Relaxed point defects in Ge4TeSe3 (R3m)

Each is one defect in a periodic cell, named by the atoms that it adds and removes. Nearby atoms may have rearranged, and its site needn't be the most stable one. Unless it was free, the lattice is the bulk crystal's, which may come from another functional.

One interstitial H atom (Ge24HSe18Te6, charge +1), loosely relaxed in r2SCAN+rVV10:
49
Lattice="0 -9.1858 -3.5674 0 0 10.7022 -11.9327 -2.2964 -3.5674" pbc="T T T"
Te -11.896 -6.927 -4.999
Se -9.873 -10.452 -4.904
Ge -11.831 -9.366 -3.77
Ge -3.91 -9.331 -3.692
Ge -9.801 -5.628 -3.65
Ge -8.092 -9.112 -3.462
Ge -6.086 -5.614 -3.355
Ge -0.076 -9.079 -3.341
Se -9.81 -8.241 -1.819
Se -1.732 -8.251 -1.633
Se -5.715 -1.346 -1.575
Te -7.964 -4.661 -1.43
Se -5.991 -8.11 -1.222
Se -3.996 -4.706 -1.219
Ge -8.107 -7.114 -0.257
Ge -9.916 -10.147 -0.103
Ge -5.837 -3.422 -0.092
Ge -4.12 -6.915 0.101
Ge -2.092 -3.372 0.107
Ge -6.139 -10.231 0.237
Ge -10.06 -3.345 0.176
Se -5.728 -5.954 1.888
Te -3.979 -2.264 2.001
Te -0.018 -9.178 2.141
Te -7.855 -9.174 2.211
Se -9.755 -5.728 2.377
Se -0.006 -2.342 2.448
Se -11.88 -9.203 2.476
Se -3.935 -9.181 2.541
Se -1.904 -5.75 2.505
Se -8.003 -2.242 2.465
Ge -3.961 -4.676 2.898
Ge -11.764 -4.667 3.486
Ge -1.848 -1.06 3.533
Ge -5.797 -7.927 3.625
Ge -9.984 -7.86 3.772
Ge -8.009 -4.408 3.832
Ge -2.105 -7.946 3.901
Ge -0.04 -4.437 3.906
H -4.391 -4.499 4.384
Se -9.667 -3.569 5.519
Se -1.627 -3.543 5.604
Te -3.905 -6.901 5.798
Se -7.96 -6.91 5.943
Se -5.874 -3.459 6.03
Ge -7.916 -2.411 7.046
Ge -1.778 -5.597 7.131
Ge -4.055 -2.187 7.427
Se -1.907 -1.23 9.469

One interstitial H atom (Ge24HSe18Te6, charge -1), loosely relaxed in r2SCAN+rVV10:
49
Lattice="0 -9.1858 -3.5674 0 0 10.7022 -11.9327 -2.2964 -3.5674" pbc="T T T"
Se -9.871 -10.391 -4.83
Te -11.866 -6.78 -4.775
Ge -3.815 -9.191 -3.752
Ge -7.923 -9.174 -3.429
Ge -9.746 -5.631 -3.4
Ge -5.945 -5.591 -3.351
Ge -0.099 -9.005 -3.008
Se -9.583 -8.405 -1.743
Se -1.915 -8.075 -1.471
Te -7.884 -4.613 -1.348
Se -6.007 -8.147 -1.23
Se -4.062 -4.476 -1.057
Ge -7.971 -7.079 -0.156
Ge -0.024 -6.988 -0.078
Ge -5.857 -3.092 -0.089
Ge -9.854 -10.296 -0.006
Ge -10.082 -3.384 0.021
Ge -4.247 -6.705 0.178
Ge -2.067 -3.098 0.18
Ge -6.149 -10.21 0.317
Se -2.027 -5.798 1.832
Se -5.883 -5.856 1.902
Te -11.895 -2.392 2.117
Te -8.074 -9.182 2.205
Se -4.082 -9.148 2.216
Te -4.062 -2.241 2.176
Se -0.06 -2.175 2.198
Se -10.018 -5.685 2.575
Se -8.025 -2.419 2.563
Ge -3.956 -4.733 3.223
Ge -0.064 -4.889 3.251
Ge -5.882 -7.936 3.457
Ge -1.901 -1.046 3.528
Ge -1.702 -7.635 3.573
H -0.282 -6.58 3.799
Ge -10.107 -7.815 3.991
Ge -8.164 -4.515 3.997
Se -1.63 -3.839 4.975
Te -3.92 -6.786 5.685
Se -9.693 -3.55 5.784
Se -5.813 -3.461 5.897
Se -7.883 -6.898 6.106
Se -0.067 -6.773 6.405
Ge -0.334 -2.565 6.83
Ge -1.989 -5.348 7.042
Ge -7.818 -2.374 7.093
Ge -3.918 -2.097 7.122
Se -5.462 -1.219 8.889
Se -1.752 -0.977 9.527

One interstitial H atom (Ge24HSe18Te6, atomic moments summing to 0.6 μB), loosely relaxed in r2SCAN+rVV10:
49
Lattice="0 -9.1858 -3.5674 0 0 10.7022 -11.9327 -2.2964 -3.5674" pbc="T T T"
Se -9.878 -10.432 -4.823
Ge -11.829 -9.328 -3.708
Ge -3.849 -9.261 -3.633
Ge -9.832 -5.583 -3.63
Ge -8.099 -9.084 -3.404
Ge -0.027 -9.117 -3.318
Ge -6.095 -5.542 -3.339
Se -9.802 -8.233 -1.746
Se -1.674 -8.25 -1.637
Se -5.679 -1.252 -1.54
Se -6.035 -8.101 -1.352
Te -7.989 -4.595 -1.422
Te 0 -4.602 -1.38
Se -4.061 -4.631 -1.21
Ge -8.045 -7.045 -0.244
Ge -9.896 -10.184 -0.065
Ge -5.875 -3.324 -0.063
Ge -4.185 -6.907 -0.006
Ge -6.165 -10.19 0.185
Ge -10.136 -3.358 0.193
Ge -2.178 -3.342 0.227
Se -5.823 -6.058 1.719
Te -4.04 -2.155 2.086
Te -7.906 -9.157 2.19
Se -9.74 -5.773 2.407
Se -8.006 -2.263 2.432
Se -11.899 -9.215 2.513
Se -1.678 -5.945 2.544
Se -0.096 -2.372 2.463
Se -3.934 -9.14 2.562
Ge -3.841 -4.783 2.584
Ge -11.776 -4.735 3.479
Ge -1.897 -1.021 3.549
Ge -5.824 -7.881 3.563
Ge -10.004 -7.899 3.835
Ge -7.96 -4.454 3.789
Ge -0.015 -4.511 3.913
Ge -2.054 -7.992 4.006
H -4.264 -4.755 4.098
Se -9.608 -3.583 5.471
Se -1.632 -3.599 5.597
Te -3.948 -6.84 5.78
Te -0.008 -0.046 5.75
Se -7.987 -6.88 6.007
Se -5.846 -3.395 6.011
Ge -7.905 -2.391 7.015
Ge -1.822 -5.618 7.154
Ge -4.05 -2.136 7.449
Se -1.87 -1.232 9.539

One interstitial F atom (FGe24Se18Te6, charge -1), loosely relaxed in r2SCAN+rVV10:
49
Lattice="0 -9.1858 -3.5674 0 0 10.7022 -11.9327 -2.2964 -3.5674" pbc="T T T"
Ge -11.923 -11.117 -6.655
Se -9.876 -10.29 -4.933
Te -11.763 -6.752 -4.758
Ge -11.763 -9.2 -3.603
Ge -3.623 -9.176 -3.524
Ge -9.63 -5.629 -3.368
Ge -7.961 -9.104 -3.268
Ge -5.854 -5.565 -3.251
Se -9.861 -8.376 -1.675
Se -5.484 -1.124 -1.558
Se -1.845 -8.066 -1.531
Se -6.044 -8.407 -1.411
Se -11.841 -4.369 -1.391
Te -7.824 -4.596 -1.299
Se -3.874 -4.468 -1.085
Ge -7.864 -7.11 -0.2
Ge -9.984 -10.264 0.003
Ge -5.722 -3.14 -0.039
Ge -4.147 -6.741 0.062
Ge -9.949 -3.256 0.056
Ge -1.876 -3.173 0.197
Se -10.198 -6.08 1.236
Se -6.078 -5.998 1.576
Se -2.398 -6.055 1.903
Te -8.02 -9.202 2.219
Te -4.017 -2.337 2.181
Se -4.109 -9.214 2.375
Se -8.133 -2.398 2.508
Se -11.916 -8.937 2.626
Ge -4.224 -4.885 3.172
Ge -0.156 -4.427 3.241
Ge -5.988 -7.79 3.414
Ge -9.967 -7.535 3.393
Ge -1.862 -1.015 3.467
Ge -2.241 -7.967 3.579
Ge -6.157 -1.191 3.715
Ge -8.911 -4.487 3.801
F -7.181 -4.934 4.128
Se -1.999 -3.632 4.893
Te -0.102 -0.184 5.727
Te -3.732 -6.755 5.892
Se -9.536 -3.46 6.006
Se -5.702 -3.397 6.146
Se -7.758 -6.925 6.176
Ge -0.078 -2.821 6.37
Ge -1.848 -5.152 7.011
Ge -7.663 -2.335 7.359
Ge -3.899 -2.114 7.445
Se -1.681 -1.064 9.542

One interstitial F atom (FGe24Se18Te6, charge +1), loosely relaxed in r2SCAN+rVV10:
49
Lattice="0 -9.1858 -3.5674 0 0 10.7022 -11.9327 -2.2964 -3.5674" pbc="T T T"
Se -9.862 -10.466 -4.932
Ge -3.887 -9.256 -3.692
Ge -7.896 -9.245 -3.704
Ge -9.813 -5.69 -3.571
Ge -6.072 -5.746 -3.478
Ge -0.093 -8.951 -3.299
Se -9.501 -8.434 -2.011
Se -5.452 -1.385 -1.72
Se -1.866 -8.233 -1.413
Te -7.841 -4.663 -1.446
Se -11.855 -4.635 -1.446
Te -0.028 -4.648 -1.288
Se -5.995 -8.078 -1.124
Se -3.984 -4.649 -1.078
Ge -11.706 -6.975 -0.352
Ge -8.126 -7.13 -0.279
Ge -9.916 -10.178 -0.141
Ge -0.009 -7.087 -0.077
Ge -9.967 -3.438 -0.015
Ge -5.813 -3.362 -0.037
Ge -6.197 -10.245 0.241
Ge -2.094 -3.266 0.187
Ge -4.206 -6.808 0.328
Se -1.787 -5.867 1.977
Se -5.766 -5.751 2.123
Te -11.912 -2.415 2.11
Te -7.982 -9.116 2.179
Se -3.959 -9.07 2.208
Te -4.035 -2.334 2.173
Se -8.071 -2.357 2.526
Se -10.196 -5.679 2.556
Ge -3.751 -4.757 3.346
Ge -5.847 -7.87 3.538
Ge -1.796 -1.246 3.495
Ge -1.969 -7.904 3.556
Ge -10.174 -7.878 3.798
Ge -8.294 -4.539 3.865
F -0.967 -4.227 4.506
Te -3.941 -6.887 5.688
Se -9.859 -3.543 5.684
Se -7.957 -6.936 5.829
Se -5.998 -3.541 5.828
Se -0.157 -6.777 6.072
Se -2.36 -3.201 6.428
Ge -4.367 -2.051 6.943
Ge -8.03 -2.405 7.047
Ge -2.057 -5.675 7.392
Ge -0.138 -2.197 7.43
Se -1.847 -1.042 9.556

One interstitial Li atom (Ge24LiSe18Te6, charge +1), relaxed in r2SCAN+rVV10:
49
Lattice="0 -9.1858 -3.5674 0 0 10.7022 -11.9327 -2.2964 -3.5674" pbc="T T T"
Te -11.907 -6.911 -5.023
Se -9.879 -10.406 -4.86
Ge -11.848 -9.316 -3.755
Ge -9.84 -5.608 -3.673
Ge -3.867 -9.267 -3.64
Ge -8.129 -9.064 -3.393
Ge -0.101 -9.051 -3.398
Ge -6.115 -5.642 -3.352
Se -9.839 -8.218 -1.722
Se -1.739 -8.199 -1.684
Te -7.967 -4.633 -1.427
Se -5.776 -1.28 -1.426
Se -5.998 -8.134 -1.298
Se -4 -4.693 -1.172
Ge -8.045 -7.076 -0.242
Ge -9.916 -10.232 -0.129
Ge -5.859 -3.44 0.005
Ge -6.212 -10.23 0.115
Ge -4.145 -6.881 0.146
Ge -10.072 -3.333 0.128
Ge -2.1 -3.374 0.156
Se -5.747 -5.997 1.878
Te -3.988 -2.394 2.043
Te -7.926 -9.223 2.108
Se -9.814 -5.775 2.313
Se -1.935 -5.821 2.316
Se -8.018 -2.3 2.353
Se -0.035 -2.327 2.354
Se -3.96 -9.234 2.611
Ge -3.987 -4.836 3.31
Ge -11.827 -4.709 3.397
Ge -1.844 -1.021 3.403
Ge -5.893 -7.958 3.548
Ge -10.037 -7.904 3.721
Ge -8.04 -4.474 3.746
Ge -0.13 -4.497 3.726
Ge -2.066 -7.918 3.82
Li -3.895 -2.328 4.859
Se -9.713 -3.606 5.418
Se -1.706 -3.591 5.501
Te -3.963 -6.881 5.727
Te -0.045 -0.03 5.658
Se -7.982 -6.898 5.968
Se -0.005 -6.876 5.979
Se -5.908 -3.446 6.086
Ge -8.014 -2.432 6.973
Ge -1.875 -5.609 7.075
Ge -4.097 -2.143 7.698
Se -1.915 -1.22 9.464

One interstitial Li atom (Ge24LiSe18Te6, charge -1), loosely relaxed in r2SCAN+rVV10:
49
Lattice="0 -9.1858 -3.5674 0 0 10.7022 -11.9327 -2.2964 -3.5674" pbc="T T T"
Se -10.065 -10.488 -5.06
Ge -3.842 -9.128 -3.701
Ge -11.661 -9.222 -3.596
Ge -8.036 -9.019 -3.513
Ge -9.928 -5.509 -3.535
Ge -6.182 -5.626 -3.373
Ge -0.071 -8.942 -3.328
Se -5.974 -7.998 -2.11
Se -9.889 -8.263 -1.92
Se -1.989 -8.207 -1.852
Se -5.885 -1.321 -1.568
Se -4.049 -4.481 -1.363
Te -8.057 -4.805 -1.338
Te -0.067 -4.522 -1.32
Ge -7.422 -7.449 -0.204
Ge -5.951 -3.464 -0.09
Ge -10.023 -9.992 -0.023
Li -2.928 -6.397 0.023
Ge -4.741 -8.609 0.123
Ge -10.195 -3.318 0.105
Ge -2.276 -3.183 0.064
Se -5.44 -6.241 1.18
Te -4.149 -2.274 2.11
Te -0.039 -9.099 2.159
Se -9.78 -5.662 2.402
Se -0.166 -2.18 2.44
Te -7.99 -9.133 2.545
Se -1.966 -5.609 2.469
Se -7.999 -2.033 2.696
Se -4.133 -8.926 2.875
Ge -4.236 -4.816 3.137
Ge -6.037 -7.409 3.478
Ge -11.752 -4.547 3.539
Ge -2.2 -0.827 3.463
Ge -10.12 -7.701 3.873
Ge -2.065 -7.731 3.942
Ge -0.024 -4.273 3.857
Ge -8.012 -4.315 3.962
Ge -6.319 -1.23 4.398
Se -9.696 -3.509 5.59
Se -1.631 -3.424 5.576
Te -3.905 -6.675 5.784
Se -8.132 -6.8 5.919
Se -5.956 -3.407 5.92
Se -0.001 -6.758 6.08
Ge -1.845 -5.412 7.147
Ge -7.784 -2.464 7.39
Ge -4.053 -2.118 7.611
Se -1.97 -1.181 9.283

One interstitial Na atom (Ge24NaSe18Te6, charge +1), loosely relaxed in r2SCAN+rVV10:
49
Lattice="0 -9.1858 -3.5674 0 0 10.7022 -11.9327 -2.2964 -3.5674" pbc="T T T"
Te -11.89 -6.894 -5.051
Se -9.927 -10.377 -4.823
Ge -11.868 -9.272 -3.727
Ge -9.893 -5.532 -3.682
Ge -3.854 -9.189 -3.615
Ge -0.071 -9.058 -3.414
Ge -8.186 -9.016 -3.366
Ge -6.179 -5.603 -3.269
Se -9.936 -8.197 -1.727
Se -1.731 -8.168 -1.727
Te -8.021 -4.617 -1.377
Se -6.06 -8.096 -1.34
Se -5.823 -1.206 -1.334
Se -4.012 -4.693 -1.235
Ge -8.13 -7.074 -0.233
Ge -9.953 -10.23 -0.137
Ge -6.25 -10.195 0.042
Ge -5.859 -3.438 -0.001
Ge -4.164 -6.887 0.084
Ge -2.103 -3.36 0.094
Ge -10.131 -3.296 0.161
Se -5.74 -5.968 1.824
Te -3.981 -2.384 1.923
Te -7.871 -9.194 2.1
Te -0.116 -9.199 2.129
Se -9.727 -5.759 2.301
Se -1.94 -5.774 2.344
Se -8.036 -2.282 2.292
Se -11.861 -9.191 2.398
Se -0.077 -2.307 2.377
Se -4.005 -9.106 2.728
Ge -4.008 -4.809 3.259
Ge -11.739 -4.695 3.428
Ge -1.868 -0.959 3.361
Ge -5.932 -7.84 3.601
Ge -9.962 -7.886 3.712
Ge -0.112 -4.478 3.733
Ge -7.985 -4.432 3.732
Ge -2.102 -7.835 3.912
Na -3.929 -2.339 4.89
Se -9.708 -3.576 5.359
Se -1.588 -3.608 5.577
Te -3.989 -6.809 5.797
Se -8.042 -6.845 6.016
Se -6.053 -3.406 6.229
Ge -8.144 -2.369 7.008
Ge -1.801 -5.64 7.091
Ge -4.168 -2.052 7.793
Se -1.928 -1.182 9.436

One interstitial Na atom (Ge24NaSe18Te6, charge -1), loosely relaxed in r2SCAN+rVV10:
49
Lattice="0 -9.1858 -3.5674 0 0 10.7022 -11.9327 -2.2964 -3.5674" pbc="T T T"
Se -9.749 -9.857 -4.478
Ge -9.741 -4.981 -3.884
Ge -2.736 -9.279 -3.509
Ge -5.747 -5.743 -3.171
Ge -8.49 -8.357 -2.914
Se -1.112 -8.162 -1.928
Se -5.074 -8.55 -1.706
Se -10.546 -7.836 -1.508
Te -8.087 -5.485 -1.486
Se -3.926 -5.039 -1.431
Te -0.128 -4.262 -1.14
Se -6.03 -1.507 -1.13
Ge -7.195 -7.942 -0.642
Ge -10.105 -3.128 -0.273
Ge -3.608 -7.209 -0.174
Ge -10.63 -9.887 0.007
Ge -6.288 -3.747 0.098
Ge -2.603 -2.729 0.09
Ge -0.003 -6.615 0.185
Ge -8.117 -10.207 0.377
Se -5.631 -6.662 1.341
Se -8.293 -2.765 1.412
Se -0.866 -2.489 1.943
Te -4.595 -2.905 2.079
Se -11.539 -8.923 2.234
Se -9.785 -6.009 2.236
Se -2.108 -5.846 2.475
Te -7.891 -9.264 2.906
Se -3.871 -9.338 3.031
Ge -4.392 -5.221 3.241
Ge -7.946 -4.619 3.157
Ge -2.136 -0.777 3.184
Ge -11.781 -4.738 3.322
Ge -11.205 -11.178 3.382
Ge -5.671 -7.737 3.654
Ge -0.609 -4.309 3.809
Ge -1.635 -8.021 3.894
Ge -10.016 -7.743 4.126
Na -5.206 -1.15 4.376
Se -9.181 -3.33 4.943
Te -0.252 -0.415 5.048
Te -3.531 -7.157 5.854
Se -8.176 -6.703 5.924
Se -1.976 -3.523 5.916
Se -5.736 -3.382 6.47
Ge -1.889 -5.558 7.5
Ge -7.681 -2.428 7.843
Ge -4.073 -2.239 8.071
Se -0.936 -0.889 9.155

One interstitial B atom (BGe24Se18Te6, charge +3), loosely relaxed in r2SCAN+rVV10:
49
Lattice="0 -9.1858 -3.5674 0 0 10.7022 -11.9327 -2.2964 -3.5674" pbc="T T T"
Ge -11.892 -11.153 -6.757
Se -9.99 -10.412 -4.931
Ge -3.907 -9.234 -3.55
Ge -9.842 -5.581 -3.566
Ge -6.014 -5.699 -3.39
Ge -8.217 -9.016 -3.332
Se -1.88 -8.245 -1.672
Se -9.889 -8.194 -1.631
Se -5.67 -1.33 -1.521
Te -11.926 -11.465 -1.385
Te -7.922 -4.578 -1.322
Te 0 -4.552 -1.297
Se -6.007 -8.119 -1.212
Se -4.005 -4.288 -1.134
Ge -0.058 -7.032 -0.187
Ge -8.057 -7.047 -0.148
Ge -9.904 -10.225 0.008
Ge -10.055 -3.392 0.117
Ge -6.147 -10.271 0.199
Ge -4.256 -6.911 0.241
Ge -5.999 -3.289 0.181
Ge -2.044 -3.35 0.299
Se -5.761 -5.913 1.955
Te -7.976 -9.166 2.245
Se -3.905 -9.206 2.249
Se -9.967 -5.757 2.285
Se -1.883 -5.77 2.336
Te -4.014 -2.292 2.303
Se 0 -2.359 2.389
Se -11.918 -9.064 2.545
Se -8.02 -2.284 2.455
Ge -3.925 -4.754 3.432
Ge -5.84 -8.021 3.533
Ge -11.915 -4.67 3.49
Ge -1.876 -1.054 3.519
Ge -1.993 -7.945 3.727
Ge -8.167 -4.502 3.733
Ge -0.085 -4.501 3.685
Ge -10.029 -7.815 3.787
Se -9.729 -3.584 5.522
Se -1.937 -3.537 5.602
Se -5.873 -3.568 5.749
Te -3.95 -6.897 5.753
Se -7.955 -6.879 6.049
Ge -3.949 -2.373 6.647
Ge -7.9 -2.455 6.984
Ge -1.945 -5.608 7.234
B -3.952 -2.35 8.721
Se -2.214 -1.383 9.321

One interstitial B atom (BGe24Se18Te6, charge +1), loosely relaxed in r2SCAN+rVV10:
49
Lattice="0 -9.1858 -3.5674 0 0 10.7022 -11.9327 -2.2964 -3.5674" pbc="T T T"
Te -11.829 -6.884 -4.985
Se -9.9 -10.446 -4.89
Ge -11.824 -9.32 -3.736
Ge -3.954 -9.236 -3.713
Ge -9.734 -5.571 -3.62
Ge -8.116 -9.064 -3.416
Ge -0.034 -9.053 -3.395
Ge -6.012 -5.917 -3.113
Se -9.859 -8.173 -1.79
Se -1.692 -8.226 -1.7
Se -5.773 -1.262 -1.586
Se -5.877 -8.079 -1.502
Te -8.048 -4.626 -1.347
Se -3.974 -4.615 -1.311
Ge -7.918 -7.157 -0.33
Ge -9.96 -10.116 -0.163
Ge -5.85 -3.384 -0.13
Ge -4.111 -6.857 -0.041
Ge -2.043 -3.37 0.029
Ge -10.166 -3.355 0.173
Se -5.859 -5.959 1.603
Te -3.949 -2.277 1.925
Te -7.844 -9.217 2.194
Te -0.104 -9.139 2.166
Se -8.118 -2.246 2.188
Se -9.555 -5.747 2.442
Se -11.829 -9.169 2.46
Se -0.145 -2.334 2.461
Se -3.983 -8.996 2.573
Se -2.215 -5.539 2.703
Ge -4.497 -4.573 3.099
Ge -5.94 -7.752 3.518
Ge -11.641 -4.635 3.521
Ge -1.922 -0.971 3.524
Ge -6.081 -1.567 3.619
Ge -7.992 -4.185 3.719
Ge -9.874 -7.963 3.78
Ge -2.129 -7.808 3.912
Ge -0.206 -4.437 3.904
B -5.989 -3.687 4.299
Se -9.465 -3.499 5.529
Te -3.908 -6.745 5.819
Se -1.58 -3.471 5.763
Se -7.904 -6.859 5.992
Se -5.742 -3.587 6.234
Ge -1.735 -5.594 7.214
Ge -7.774 -2.365 7.152
Ge -3.901 -1.915 7.509
Se -1.895 -1.189 9.381

One interstitial B atom (BGe24Se18Te6, charge -1), loosely relaxed in r2SCAN+rVV10:
49
Lattice="0 -9.1858 -3.5674 0 0 10.7022 -11.9327 -2.2964 -3.5674" pbc="T T T"
Se -9.761 -10.295 -4.754
Ge -9.921 -5.624 -3.795
Ge -4.2 -9.843 -3.732
Ge -11.825 -9.206 -3.649
Ge -7.924 -8.9 -3.582
Ge -0.072 -9.031 -3.119
Se -4.017 -4.613 -2.134
Se -9.538 -8 -1.886
Te -0.126 -4.555 -1.472
Se -1.714 -8.098 -1.408
Te -11.879 -11.406 -1.325
Te -7.798 -4.476 -1.178
Se -5.806 -7.844 -1.068
Se -11.813 -4.537 -0.996
B -4.535 -2.92 -1.008
Ge -9.817 -9.908 -0.14
Ge -7.983 -6.977 -0.134
Ge -5.507 -4.339 0.066
Ge -2.618 -3.077 0.073
Ge -5.995 -9.999 0.249
Ge -9.929 -3.196 0.356
Ge -4.346 -6.536 0.622
Te -8.011 -9.219 2.215
Se -4.079 -9.031 2.191
Se -9.961 -5.825 2.236
Se -11.87 -9.36 2.437
Se -2.003 -5.773 2.41
Se -8.007 -2.108 2.448
Se -5.995 -5.974 2.488
Te -3.91 -2.258 2.465
Ge -11.878 -4.745 3.402
Ge -2.145 -7.917 3.694
Ge -4.004 -4.793 3.743
Ge -0.024 -4.495 3.75
Ge -8.236 -4.336 3.703
Ge -1.745 -0.988 3.708
Ge -5.837 -8.148 3.798
Ge -10.072 -7.881 3.808
Se -1.676 -3.733 5.439
Se -9.988 -3.552 5.356
Se -6.032 -3.47 5.533
Se -8.122 -6.838 5.626
Te -4.029 -6.99 5.82
Ge -8.089 -2.505 6.813
Ge -4.071 -2.261 6.83
Ge -1.798 -5.751 7.021
Ge -6.01 -5.509 7.121
Se -5.719 -1.6 8.662
Se -1.86 -0.944 9.692

One interstitial B atom (BGe24Se18Te6, atomic moments summing to 0.6 μB), loosely relaxed in r2SCAN+rVV10:
49
Lattice="0 -9.1858 -3.5674 0 0 10.7022 -11.9327 -2.2964 -3.5674" pbc="T T T"
Te -11.802 -6.835 -4.958
Se -9.943 -10.418 -4.857
Ge -3.936 -9.196 -3.688
Ge -11.908 -9.211 -3.633
Ge -9.704 -5.591 -3.6
Ge -8.087 -9.077 -3.431
Ge -0.11 -8.989 -3.281
Ge -5.947 -5.904 -3.139
Se -9.838 -8.185 -1.843
Se -1.788 -8.155 -1.6
Se -5.693 -1.22 -1.595
Se -5.919 -8.075 -1.428
Te -7.929 -4.633 -1.341
Se -3.979 -4.598 -1.207
Ge -7.918 -7.127 -0.279
Ge -9.912 -10.111 -0.201
Ge -5.817 -3.313 -0.079
Ge -4.167 -6.803 0.102
Ge -10.094 -3.374 0.087
Ge -2.056 -3.361 0.113
Se -5.955 -5.964 1.71
Se -1.815 -5.755 2.124
Se -8.136 -2.253 2.117
Te -3.942 -2.322 2.073
Te -7.795 -9.253 2.164
Se -0.08 -2.323 2.319
Se -11.796 -9.14 2.524
Se -3.861 -9.054 2.48
Se -9.568 -5.729 2.53
Ge -11.771 -4.746 3.439
Ge -4.621 -4.64 3.41
Ge -5.851 -7.854 3.498
Ge -1.894 -1.03 3.496
Ge -1.975 -7.728 3.64
Ge -0.102 -4.55 3.599
Ge -6.166 -1.601 3.64
Ge -8.157 -4.102 3.809
Ge -9.873 -7.983 3.86
B -6.219 -3.666 4.392
Se -1.559 -3.575 5.514
Se -9.658 -3.439 5.625
Te -0.004 -0.031 5.687
Te -3.851 -6.714 5.757
Se -7.828 -6.839 5.982
Se -5.935 -3.531 6.324
Ge -1.743 -5.544 7.139
Ge -7.976 -2.331 7.234
Ge -3.838 -1.92 7.525
Se -1.94 -1.157 9.457

One interstitial B atom (BGe24Se18Te6, charge +2, atomic moments summing to 0.7 μB), loosely relaxed in r2SCAN+rVV10:
49
Lattice="0 -9.1858 -3.5674 0 0 10.7022 -11.9327 -2.2964 -3.5674" pbc="T T T"
Te -11.786 -6.895 -5.021
Se -9.901 -10.404 -4.86
Ge -11.852 -9.318 -3.742
Ge -3.911 -9.239 -3.711
Ge -9.726 -5.593 -3.599
Ge -8.095 -9.075 -3.398
Ge -0.02 -9.047 -3.399
Ge -6.039 -5.929 -3.085
Se -9.804 -8.165 -1.736
Se -1.681 -8.216 -1.707
Se -5.705 -1.224 -1.605
Se -5.853 -8.085 -1.451
Te -8.004 -4.61 -1.332
Se -3.96 -4.596 -1.266
Ge -7.888 -7.141 -0.312
Ge -9.953 -10.126 -0.126
Ge -5.829 -3.311 -0.142
Ge -4.086 -6.841 -0.003
Ge -2.039 -3.354 0.051
Ge -10.165 -3.334 0.164
Se -5.867 -5.967 1.642
Te -3.958 -2.22 1.946
Te -7.785 -9.274 2.107
Te -0.078 -9.165 2.172
Se -8.142 -2.28 2.187
Se -11.855 -9.163 2.44
Se -9.588 -5.792 2.406
Se -0.13 -2.305 2.446
Se -3.97 -9.028 2.543
Se -2.303 -5.504 2.718
Ge -4.548 -4.515 3.105
Ge -5.92 -7.814 3.515
Ge -11.651 -4.662 3.503
Ge -1.919 -0.962 3.522
Ge -6.159 -1.573 3.619
Ge -9.897 -7.993 3.727
Ge -7.999 -4.226 3.7
Ge -2.141 -7.8 3.881
Ge -0.229 -4.427 3.854
B -6.021 -3.666 4.349
Se -9.487 -3.542 5.512
Se -1.567 -3.465 5.734
Te -3.91 -6.774 5.812
Se -7.886 -6.873 6.02
Se -5.796 -3.569 6.293
Ge -7.866 -2.39 7.113
Ge -1.768 -5.574 7.175
Ge -3.86 -1.93 7.505
Se -1.857 -1.179 9.376

One interstitial Fe atom (FeGe24Se18Te6, charge +2, atomic moments summing to 3.6 μB), relaxed in r2SCAN+rVV10:
49
Lattice="0 -9.1858 -3.5674 0 0 10.7022 -11.9327 -2.2964 -3.5674" pbc="T T T"
Ge -11.915 -11.284 -6.908
Se -9.943 -10.404 -4.794
Ge -11.913 -9.341 -3.676
Ge -9.788 -5.582 -3.669
Ge -3.852 -9.325 -3.617
Ge -6.117 -5.589 -3.391
Ge -8.137 -9.059 -3.334
Se -9.867 -8.225 -1.665
Se -1.731 -8.2 -1.671
Se -5.695 -1.252 -1.515
Se -6.095 -8.197 -1.396
Se -4.136 -4.837 -1.421
Te -8.069 -4.637 -1.425
Te -0.003 -4.587 -1.384
Ge -8.049 -7.09 -0.221
Ge -5.953 -3.373 -0.188
Ge -9.942 -10.249 -0.1
Ge -4.188 -7.009 0.023
Ge -6.272 -10.267 0.113
Ge -10.166 -3.309 0.151
Ge -1.753 -3.175 0.166
Fe -3.802 -4.415 0.934
Se -5.813 -6.019 1.75
Te -7.979 -9.179 2.182
Te -4.095 -2.2 2.23
Se -9.834 -5.769 2.35
Se -8.072 -2.362 2.308
Se -0.187 -2.391 2.307
Se -11.887 -9.149 2.431
Se -2.088 -5.743 2.379
Se -4.018 -9.204 2.494
Ge -11.859 -4.711 3.447
Ge -5.881 -7.911 3.535
Ge -4.209 -4.754 3.458
Ge -1.906 -0.991 3.497
Ge -9.993 -7.899 3.744
Ge -8.011 -4.511 3.723
Ge -2.208 -7.913 3.789
Ge -0.245 -4.503 3.782
Se -9.578 -3.576 5.484
Se -1.749 -3.538 5.581
Te -0.094 -0.024 5.706
Te -3.977 -6.914 5.802
Se -8.006 -6.935 5.987
Se -5.839 -3.379 6.015
Ge -7.895 -2.409 7.044
Ge -1.85 -5.603 7.107
Ge -4.047 -2.166 7.472
Se -1.793 -1.133 9.492
